Relaxed surfaces of PbSi7Zn8Cu16Te32 (P-42m)

Miller indices refer to the conventional cell with roughly a = 11.9 Å, c = 11.9 Å. A slab's termination, or an adsorbate's site, needn't be the most stable one. Unless it was free, the lattice is the bulk crystal's, which may come from another functional.

A (101) slab (32 Cu, 2 Pb, 14 Si, 64 Te and 16 Zn atoms), relaxed in r2SCAN with the first 63 atoms held:
128
Lattice="12.0074 0 0 0 16.9458 0 0 0 29.4082" pbc="T T F"
Te 4.571 2.073 11.442
Te 10.554 2.064 11.464
Si 0 4.184 11.532
Si 6.004 4.184 11.532
Cu 6.013 8.412 11.529
Te 10.453 10.463 11.532
Zn 0 12.657 11.532
Zn 6.004 12.657 11.532
Te 4.487 14.841 11.501
Te 10.453 14.85 11.531
Cu 6.013 16.901 11.534
Cu 12.005 16.891 11.456
Te 4.571 6.294 11.621
Te 10.554 6.303 11.599
Cu 12.005 8.422 11.607
Te 4.487 10.472 11.562
Te 1.618 16.8 13.4
Zn 3.037 2.067 13.611
Zn 8.971 2.095 13.639
Te 7.436 4.264 13.642
Cu 9.001 6.294 13.638
Te 1.569 8.405 13.621
Te 7.551 8.402 13.575
Si 8.999 10.519 13.648
Cu 3.054 14.725 13.613
Cu 8.953 14.729 13.609
Te 7.458 16.816 13.649
Te 1.453 4.243 13.651
Cu 3.006 6.281 13.651
Si 3.009 10.531 13.661
Te 1.555 12.647 13.725
Te 7.521 12.617 13.716
Te 10.39 14.507 15.683
Te 4.55 14.756 15.7
Te 4.55 2.048 15.836
Cu 0.003 4.242 15.77
Cu 5.995 4.163 15.76
Te 4.456 6.21 15.759
Te 10.438 6.255 15.762
Zn 0 8.402 15.768
Zn 6.004 8.402 15.768
Te 10.438 10.55 15.775
Te 4.456 10.595 15.777
Cu 0.003 12.563 15.766
Cu 5.995 12.642 15.776
Pb 0 16.875 15.768
Si 6.004 16.875 15.768
Te 10.39 2.298 15.853
Te 1.555 4.158 17.811
Te 7.521 4.188 17.82
Cu 3.054 2.08 17.923
Cu 8.953 2.076 17.927
Si 3.009 6.274 17.875
Si 8.999 6.286 17.888
Te 1.569 8.4 17.915
Cu 3.006 10.524 17.885
Cu 9.001 10.511 17.898
Te 7.436 12.541 17.894
Te 1.453 12.562 17.885
Zn 3.037 14.738 17.925
Zn 8.971 14.71 17.897
Te 7.458 16.935 17.887
Te 7.551 8.403 17.961
Pb 0.334 8.349 6.734
Te 4.392 2.195 6.989
Te 10.382 2.156 7.049
Te 10.218 6.207 7.01
Te 10.384 10.562 7.093
Te 4.5 10.528 7.246
Te 4.452 6.412 7.26
Te 4.291 14.763 7.28
Te 10.287 14.774 7.294
Zn 5.501 0.106 7.892
Zn 11.522 0.073 7.912
Cu 5.509 4.22 7.912
Cu 11.495 4.254 7.891
Cu 11.516 12.627 7.872
Cu 5.569 12.691 7.931
Si 5.575 8.477 8.046
Cu 3.198 2.095 9.236
Cu 9.164 2.071 9.266
Zn 9.099 6.219 9.322
Cu 9.168 10.617 9.291
Te 1.47 4.072 9.431
Cu 3.04 10.454 9.405
Te 1.539 12.585 9.356
Te 7.573 12.64 9.405
Si 2.954 14.74 9.416
Si 8.96 14.791 9.428
Te 1.63 -0.001 9.461
Te 7.595 0.019 9.523
Te 7.483 4.087 9.462
Zn 2.928 6.348 9.503
Te 1.437 8.475 9.514
Te 7.589 8.533 9.478
Te 1.625 -0.001 18.15
Te 10.574 1.938 19.944
Te 4.591 10.447 19.914
Te 10.622 10.455 19.888
Te 4.554 1.988 20.023
Zn 5.977 4.327 19.993
Zn 11.979 4.282 19.952
Te 4.437 6.445 19.999
Te 10.482 6.437 19.973
Si 5.973 12.595 20.015
Si 11.97 12.627 19.984
Te 10.595 14.792 20.032
Cu 0.24 8.402 20.137
Te 4.592 14.748 20.079
Cu 6.096 16.842 20.083
Cu 6.202 8.4 20.173
Cu 0.173 16.839 20.241
Si 8.571 1.979 21.403
Si 2.568 1.983 21.514
Cu 2.452 6.252 21.537
Cu 8.512 6.252 21.528
Zn 2.496 10.342 21.527
Zn 8.543 10.33 21.523
Cu 2.564 14.721 21.55
Cu 8.577 14.694 21.488
Te 1.274 12.63 22.133
Te 7.32 12.609 22.142
Te 1.411 4.06 22.215
Te 7.481 4.061 22.202
Te 7.543 16.863 22.233
Te 1.338 8.284 22.438
Te 7.381 8.274 22.432
Te 1.579 16.87 22.418

A (101) slab (32 Cu, 2 Pb, 14 Si, 64 Te and 16 Zn atoms), relaxed in r2SCAN with the first 64 atoms held:
128
Lattice="12.0074 0 0 0 16.9458 0 0 0 29.5869" pbc="T T F"
Cu 0.003 4.242 11.538
Cu 5.995 4.163 11.527
Te 4.456 6.21 11.527
Te 10.438 6.255 11.529
Zn 0 8.402 11.536
Zn 6.004 8.402 11.536
Te 10.438 10.55 11.542
Te 4.456 10.595 11.545
Cu 0.003 12.563 11.534
Cu 5.995 12.642 11.544
Te 10.39 14.507 11.45
Te 4.55 14.756 11.467
Pb 0 16.875 11.536
Si 6.004 16.875 11.536
Te 4.55 2.048 11.604
Te 10.39 2.298 11.621
Te 1.555 4.158 13.578
Te 7.521 4.188 13.588
Si 3.009 6.274 13.643
Cu 3.054 2.08 13.691
Cu 8.953 2.076 13.695
Si 8.999 6.286 13.655
Te 1.569 8.4 13.683
Te 7.551 8.403 13.729
Cu 3.006 10.524 13.653
Cu 9.001 10.511 13.666
Te 7.436 12.541 13.662
Te 1.453 12.562 13.652
Zn 3.037 14.738 13.693
Zn 8.971 14.71 13.665
Te 7.458 16.935 13.655
Te 1.618 0.005 13.904
Te 4.487 6.333 15.742
Cu 12.005 8.383 15.696
Te 4.571 10.511 15.683
Te 10.554 10.502 15.704
Te 4.487 1.964 15.803
Te 10.453 1.955 15.773
Zn 0 4.148 15.772
Zn 6.004 4.148 15.772
Te 10.453 6.342 15.772
Cu 6.013 8.393 15.775
Si 0 12.621 15.772
Si 6.004 12.621 15.772
Te 10.554 14.741 15.84
Cu 6.013 16.849 15.769
Cu 12.005 16.86 15.848
Te 4.571 14.731 15.861
Te 1.618 8.292 17.64
Cu 8.953 6.221 17.85
Te 7.551 16.84 17.816
Si 3.009 2.023 17.901
Si 8.999 2.01 17.889
Cu 3.054 6.217 17.853
Te 7.458 8.308 17.889
Zn 3.037 10.505 17.852
Zn 8.971 10.533 17.88
Te 1.453 12.68 17.892
Te 7.436 12.702 17.883
Cu 3.006 14.719 17.891
Cu 9.001 14.732 17.878
Te 1.569 16.843 17.861
Te 1.555 4.139 17.966
Te 7.521 4.109 17.956
Te 4.448 14.86 6.883
Te 10.342 14.864 6.998
Te 4.502 2.16 7.12
Te 4.458 6.31 7.125
Te 10.522 6.272 7.191
Te 10.426 2.134 7.254
Te 4.232 10.518 7.273
Te 10.284 10.53 7.297
Cu 5.524 16.899 7.835
Cu 11.553 16.89 7.799
Si 5.554 4.256 7.879
Cu 5.522 8.449 7.898
Cu 11.549 8.445 7.924
Zn 5.485 12.779 7.856
Zn 11.515 12.816 7.915
Si 11.566 4.204 7.997
Te 1.652 16.692 9.126
Cu 3.301 14.7 9.163
Cu 9.134 14.686 9.233
Cu 3.099 6.315 9.336
Cu 9.079 6.33 9.341
Zn 3.057 1.912 9.38
Te 7.476 4.294 9.439
Te 1.561 8.374 9.381
Te 7.538 8.379 9.361
Si 2.956 10.526 9.443
Si 8.953 10.518 9.43
Te 7.462 16.735 9.437
Zn 8.901 1.988 9.471
Te 1.554 4.227 9.469
Te 1.616 12.701 9.53
Te 7.545 12.65 9.503
Te 10.458 5.974 19.907
Te 4.603 6.18 19.891
Zn 5.952 0.011 19.955
Zn 11.984 0.046 19.997
Te 10.414 2.135 20.022
Te 4.449 2.157 20.01
Si 5.959 8.346 19.983
Te 4.559 10.499 20.029
Te 4.51 14.626 19.967
Te 10.483 14.705 19.978
Pb 0.035 8.38 20.109
Te 10.416 10.777 20.089
Cu 6.092 12.564 20.085
Cu 0.103 12.7 20.113
Cu 0.166 4.068 20.173
Cu 6.199 4.124 20.192
Si 2.493 14.619 21.418
Cu 2.461 1.943 21.545
Zn 8.414 5.992 21.544
Cu 8.436 10.498 21.546
Si 8.508 14.679 21.49
Cu 8.422 2.006 21.556
Zn 2.641 6.074 21.691
Cu 2.689 10.371 21.672
Te 7.252 8.343 22.136
Te 1.417 16.705 22.236
Te 7.384 16.755 22.223
Te 1.529 12.538 22.268
Te 7.403 12.656 22.321
Te 1.372 3.998 22.423
Te 7.245 3.972 22.514
Te 1.592 8.317 22.566

A (110) slab (32 Cu, 2 Pb, 14 Si, 64 Te and 16 Zn atoms), relaxed in r2SCAN with the first 64 atoms held:
128
Lattice="11.9576 0 0 0 16.981 0 0 0 29.3755" pbc="T T F"
Zn 0.02 0 11.406
Si 5.988 0 11.446
Te 4.459 2.063 11.418
Te 4.459 14.918 11.418
Te 10.414 2.19 11.456
Si 0 4.245 11.455
Zn 5.979 4.245 11.455
Te 10.414 6.301 11.455
Te 4.459 6.428 11.492
Zn 0.02 8.49 11.505
Si 5.988 8.49 11.465
Te 4.459 10.553 11.492
Te 10.414 10.68 11.455
Si 0 12.736 11.455
Zn 5.979 12.736 11.455
Te 10.414 14.791 11.456
Te 1.731 0 13.413
Te 7.526 0 13.502
Cu 3.044 2.161 13.543
Cu 8.913 2.158 13.539
Te 1.544 4.245 13.511
Te 7.533 8.49 13.512
Te 1.544 12.736 13.511
Cu 3.044 14.82 13.543
Cu 8.913 14.823 13.539
Te 7.499 4.282 13.638
Cu 2.982 6.364 13.587
Cu 8.976 6.377 13.574
Cu 2.982 10.617 13.587
Cu 8.976 10.604 13.574
Te 7.499 12.699 13.638
Te 1.552 8.49 13.675
Pb 0 0 15.7
Zn 5.979 0 15.7
Te 4.431 2.199 15.7
Te 10.226 2.288 15.7
Si 5.97 4.255 15.7
Zn 11.938 4.295 15.7
Te 4.425 6.302 15.7
Te 10.405 6.465 15.7
Si 0 8.49 15.7
Zn 5.979 8.49 15.7
Te 10.405 10.516 15.7
Te 4.425 10.679 15.7
Si 5.97 12.726 15.7
Zn 11.938 12.686 15.7
Te 10.226 14.693 15.7
Te 4.431 14.782 15.7
Te 1.552 8.49 17.726
Te 7.499 4.282 17.763
Cu 2.982 6.364 17.814
Cu 8.976 6.377 17.827
Cu 2.982 10.617 17.814
Cu 8.976 10.604 17.827
Te 7.499 12.699 17.763
Te 7.526 0 17.899
Cu 3.044 2.161 17.858
Cu 8.913 2.158 17.862
Te 1.544 4.245 17.89
Te 7.533 8.49 17.889
Te 1.544 12.736 17.89
Cu 3.044 14.82 17.858
Cu 8.913 14.823 17.862
Te 1.731 0 17.988
Pb 0.268 8.49 6.643
Te 10.151 6.318 6.949
Te 10.151 10.663 6.949
Te 10.305 2.04 7.068
Te 4.364 2.245 7.062
Te 4.349 6.262 7.135
Te 4.349 10.719 7.135
Te 4.364 14.736 7.062
Te 10.305 14.941 7.068
Si 5.998 4.265 7.195
Si 5.998 12.716 7.195
Zn 5.474 0 7.764
Si 11.473 0 7.787
Zn 11.441 4.337 7.833
Zn 5.502 8.49 7.843
Zn 11.441 12.644 7.833
Te 1.557 0 9.193
Cu 3.034 2.144 9.265
Cu 8.959 2.175 9.315
Te 7.482 4.262 9.304
Cu 9.03 6.321 9.257
Cu 3.034 6.439 9.349
Cu 3.034 10.542 9.349
Cu 9.03 10.659 9.257
Te 7.482 12.719 9.304
Cu 3.034 14.837 9.265
Cu 8.959 14.806 9.315
Te 7.526 0 9.414
Te 1.559 4.27 9.425
Te 1.531 8.49 9.35
Te 1.559 12.711 9.425
Te 7.573 8.49 9.45
Te 10.467 2.146 19.899
Te 10.483 6.327 19.908
Te 4.472 6.41 19.898
Te 4.472 10.571 19.898
Te 10.483 10.654 19.908
Te 10.467 14.835 19.899
Si 6.003 0 19.974
Te 4.512 2.102 19.966
Si 0.013 4.228 19.959
Si 5.982 8.49 19.954
Si 0.013 12.753 19.959
Te 4.512 14.879 19.966
Zn 6.129 4.275 20.12
Zn 0.168 8.49 20.059
Zn 6.129 12.706 20.12
Zn 0.175 0 20.188
Cu 2.555 1.883 21.523
Cu 8.529 2.239 21.487
Cu 8.529 6.3 21.474
Cu 2.527 6.374 21.486
Cu 2.527 10.607 21.486
Cu 8.529 10.681 21.474
Cu 8.529 14.742 21.487
Cu 2.555 15.098 21.523
Te 7.449 0 22.016
Te 1.439 4.163 22.015
Te 7.379 8.49 22.03
Te 1.439 12.818 22.015
Te 7.388 4.268 22.347
Te 1.476 8.49 22.262
Te 7.388 12.713 22.347
Te 1.268 0 22.508

A (111) slab (32 Cu, 2 Pb, 14 Si, 64 Te and 16 Zn atoms), relaxed in r2SCAN with the first 64 atoms held:
128
Lattice="16.9458 0 0 8.4377 14.6958 0 0 0 25.7284" pbc="T T F"
Te 10.876 3.653 10.58
Te 8.583 7.613 10.58
Te 4.25 0.077 10.672
Te 2.182 3.647 10.672
Te 6.14 3.555 10.72
Te 14.834 3.64 10.683
Te 21.141 7.334 10.691
Te 16.979 7.446 10.733
Te 14.911 11.017 10.733
Te 10.542 11.052 10.683
Te 23.31 11.155 10.684
Te 16.886 14.682 10.691
Te 21.28 14.661 10.684
Te 0.035 0.02 10.805
Te 12.737 7.374 10.81
Te 19.09 11.052 10.83
Si 2.151 1.245 11.58
Cu 6.362 1.186 11.586
Zn 10.674 1.217 11.571
Cu 14.873 1.242 11.59
Cu 4.196 4.927 11.586
Pb 8.508 4.926 11.583
Cu 12.82 4.929 11.582
Zn 16.981 4.926 11.583
Si 14.853 8.599 11.596
Cu 19.102 8.603 11.586
Zn 6.37 8.65 11.571
Cu 10.658 8.664 11.582
Cu 8.482 12.28 11.59
Zn 12.727 12.274 11.583
Cu 16.972 12.283 11.586
Si 21.2 12.274 11.583
Te 2.096 1.213 14.147
Te 6.483 1.213 14.148
Te 4.28 5.018 14.148
Te 19.174 8.572 14.144
Te 21.119 12.227 14.133
Te 16.981 12.36 14.144
Te 14.882 1.335 14.151
Te 12.821 4.893 14.15
Te 16.983 4.97 14.242
Te 14.788 8.562 14.159
Te 10.627 8.683 14.15
Te 8.568 12.241 14.151
Te 12.767 12.254 14.242
Te 10.643 1.257 14.262
Te 6.389 8.604 14.262
Te 8.433 4.882 14.451
Zn 4.289 2.483 15.044
Si 12.762 2.483 15.044
Cu 17 2.525 14.981
Cu 14.86 6.161 15.046
Si 19.109 6.169 15.039
Si 8.508 9.831 15.044
Cu 12.742 9.819 15.046
Zn 16.981 9.831 15.044
Cu 21.22 9.829 15.032
Cu 10.655 13.486 14.981
Si 14.865 13.5 15.039
Cu 19.09 13.509 15.032
Zn 23.288 13.483 15.015
Cu 8.524 2.437 15.105
Cu 6.358 6.178 15.105
Zn 10.646 6.163 15.096
Te 16.91 2.529 7.14
Te 10.613 13.406 7.14
Te 4.129 2.391 7.199
Te 8.517 2.371 7.171
Te 12.792 2.431 7.249
Te 14.878 6.049 7.175
Te 6.297 6.205 7.171
Te 21.212 9.725 7.168
Te 8.478 9.883 7.249
Te 12.654 9.89 7.175
Te 18.996 13.553 7.168
Te 19.083 6.144 7.297
Te 23.215 13.44 7.256
Te 14.83 13.49 7.297
Te 10.502 6.08 7.351
Te 16.855 9.758 7.365
Zn 6.278 3.635 8.025
Cu 10.63 3.634 8.033
Cu 8.444 7.409 8.033
Cu 4.232 0.005 8.073
Si 8.483 0.002 8.117
Cu 2.112 3.667 8.073
Si 14.849 3.676 8.107
Zn 12.68 7.341 8.073
Cu 16.939 7.334 8.136
Si 4.226 7.355 8.117
Si 10.582 11.047 8.107
Cu 14.795 11.039 8.136
Zn 19.029 11.017 8.096
Cu 23.275 11.035 8.087
Cu 21.16 14.69 8.087
Zn 25.367 14.686 8.068
Te 12.708 2.463 17.621
Te 17.081 2.468 17.598
Te 19.055 6.149 17.614
Te 14.793 6.332 17.638
Te 12.857 9.676 17.638
Te 8.463 9.794 17.621
Te 21.13 9.956 17.624
Te 19.155 13.367 17.624
Te 14.82 13.463 17.614
Te 10.645 13.584 17.598
Te 4.406 2.551 17.708
Te 8.467 2.603 17.719
Te 6.473 6.047 17.719
Te 17.102 9.901 17.705
Te 23.342 13.514 17.675
Zn 14.938 3.8 17.831
Te 10.773 6.237 17.76
Zn 10.733 11.063 17.831
Cu 12.769 -0.001 17.901
Cu 4.323 0.101 17.91
Zn 8.603 0.064 17.88
Cu 2.24 3.698 17.91
Zn 4.339 7.429 17.88
Cu 16.97 7.454 17.925
Cu 14.914 11.005 17.925
Cu 6.357 11.074 17.901
Cu 10.628 3.782 17.953
Cu 8.572 7.333 17.953
Si 6.388 3.698 18.999
Si 12.777 7.397 19.006
Si 19.1 11.058 18.965
Pb 0.07 0.041 19.309

A (001) slab (16 Cu, 1 Pb, 7 Si, 32 Te and 8 Zn atoms), relaxed in r2SCAN with the first 24 atoms held:
64
Lattice="12.0074 0 0 0 12.0074 0 0 0 26.3776" pbc="T T F"
Te 7.521 1.569 11.727
Te 10.438 4.487 11.727
Te 1.569 7.521 11.727
Te 4.487 10.438 11.727
Te 1.555 1.555 11.755
Te 4.456 4.456 11.761
Te 7.551 7.551 11.761
Te 10.453 10.453 11.755
Cu 3.054 0.003 13.142
Cu 0.003 3.054 13.142
Cu 12.005 8.953 13.142
Cu 8.953 12.005 13.142
Cu 5.995 3.006 13.204
Cu 3.006 5.995 13.204
Cu 9.001 6.013 13.204
Cu 6.013 9.001 13.204
Te 10.39 1.618 14.455
Te 1.618 10.39 14.455
Te 4.55 1.453 14.642
Te 1.453 4.55 14.642
Te 7.436 4.571 14.634
Te 4.571 7.436 14.634
Te 10.554 7.458 14.642
Te 7.458 10.554 14.642
Te 1.436 4.55 8.265
Te 10.571 7.458 8.265
Te 4.5 1.553 8.494
Te 10.396 1.749 8.526
Te 1.611 10.258 8.526
Te 7.507 10.455 8.494
Te 7.558 4.476 8.601
Te 4.449 7.532 8.601
Cu 2.391 0.495 9.415
Cu 0.705 2.462 9.447
Cu 11.302 9.545 9.447
Cu 9.616 11.513 9.415
Cu 3.482 5.31 9.494
Cu 8.525 6.697 9.494
Si 3.043 3.004 9.982
Si 8.965 9.003 9.982
Zn 0 0 10.106
Zn 6.004 0 10.143
Zn 0 6.004 10.081
Si 8.931 3.086 10.211
Zn 6.004 6.004 10.192
Si 3.077 8.922 10.211
Si 6.004 0 16.173
Zn 9.044 3.098 16.236
Si 0 6.004 16.232
Si 6.004 6.004 16.191
Zn 2.964 8.909 16.236
Pb 0 0 16.339
Zn 2.956 3.018 16.308
Zn 9.051 8.989 16.308
Te 7.622 1.25 17.693
Te 10.62 4.575 17.721
Te 4.394 4.807 17.74
Te 7.614 7.2 17.74
Te 1.388 7.432 17.721
Te 4.385 10.757 17.693
Cu 6.002 3.02 17.885
Cu 6.005 8.987 17.885
Te 1.604 1.626 18
Te 10.403 10.381 18
